Relaxed structures: InAl3C3

The amount of Sn in InAl3C3 was varied, by putting it in place of one Al atom (4-fold site) in cells of 28 and 14 atoms. In each cell the atoms and the lattice relaxed.

Sn substituting for Al (4-fold site) in InAl3C3 (P-6m2), 8.33% Sn, relaxed in r2SCAN (VASP):
{"group": "P3m1", "cell": {"a": 6.839, "c": 9.581}, "sites": [["Al", "1a", 0, 0, 0.768], ["Al", "1b", "1/3", "2/3", 0.9995], ["Al", "3d", 0.0007, 0.5004, 0.7728], ["Al", "3d", 0.3365, 0.1682, 0.9897], ["Al", "3d", 0.5022, 0.0044, 0.225], ["C", "1a", 0, 0, 0.9918], ["C", "1c", "2/3", "1/3", 0.2796], ["C", "1c", "2/3", "1/3", 0.7239], ["C", "3d", 0.0004, 0.5002, 0.0004], ["C", "3d", 0.1668, 0.3335, 0.7249], ["C", "3d", 0.1764, 0.3528, 0.2842], ["In", "1c", "2/3", "1/3", 0.5014], ["In", "3d", 0.1706, 0.3411, 0.5052], ["Sn", "1a", 0, 0, 0.2293]]}

Sn substituting for Al (4-fold site) in InAl3C3 (P-6m2), 8.33% Sn, relaxed in PBEsol (VASP):
{"group": "P3m1", "cell": {"a": 6.837, "c": 9.542}, "sites": [["Al", "1a", 0, 0, 0.7681], ["Al", "1b", "1/3", "2/3", 0.9995], ["Al", "3d", 0.0009, 0.5005, 0.7731], ["Al", "3d", 0.3363, 0.1682, 0.9891], ["Al", "3d", 0.5024, 0.0047, 0.2245], ["C", "1a", 0, 0, 0.9921], ["C", "1c", "2/3", "1/3", 0.2799], ["C", "1c", "2/3", "1/3", 0.7239], ["C", "3d", 0.0004, 0.5002, 0.0004], ["C", "3d", 0.1668, 0.3335, 0.7252], ["C", "3d", 0.1763, 0.3525, 0.2843], ["In", "1c", "2/3", "1/3", 0.5016], ["In", "3d", 0.1705, 0.341, 0.5053], ["Sn", "1a", 0, 0, 0.2294]]}

Sn substituting for Al (4-fold site) in InAl3C3 (P-6m2), 16.7% Sn, relaxed in r2SCAN (VASP):
14
Lattice="3.4275 0 0 -1.7137 2.9683 0 0 0 19.4594" pbc="T T T"
Sn 0 1.979 2.139
C 1.714 0.989 2.918
In 1.714 0.989 5.094
C 1.714 0.989 7.214
Al 0 1.979 7.668
Al 0 0 9.806
C 0 1.979 9.801
Al 0 1.979 11.941
C 1.714 0.989 12.407
In 1.714 0.989 14.523
C 1.714 0.989 16.707
Al 0 1.979 17.023
Al 0 0 19.097
C 0 1.979 19.337

Sn substituting for Al (4-fold site) in InAl3C3 (P-6m2), 16.7% Sn, relaxed in PBEsol (VASP):
14
Lattice="3.427 0 0 -1.7135 2.9678 0 0 0 19.3526" pbc="T T T"
Sn 0 1.979 2.122
C 1.713 0.989 2.903
In 1.713 0.989 5.059
C 1.713 0.989 7.165
Al 0 1.979 7.623
C 0 1.979 9.748
Al 0 0 9.752
Al 0 1.979 11.878
C 1.713 0.989 12.346
In 1.713 0.989 14.455
C 1.713 0.989 16.624
Al 0 1.979 16.935
Al 0 0 18.98
C 0 1.979 19.23

Sn substituting for Al (4-fold site) in InAl3C3 (P-6m2), 16.7% Sn, relaxed in LDA (GPAW):
14
Lattice="3.3992 0 0 -1.6996 2.9438 0 0 0 19.1768" pbc="T T T"
Sn 0 1.963 2.106
C 1.7 0.981 2.876
In 1.7 0.981 5.005
C 1.7 0.981 7.081
Al 0 1.963 7.548
Al 0 0 9.662
C 0 1.963 9.658
Al 0 1.963 11.774
C 1.7 0.981 12.249
In 1.7 0.981 14.329
C 1.7 0.981 16.469
Al 0 1.963 16.784
Al 0 0 18.81
C 0 1.963 19.064
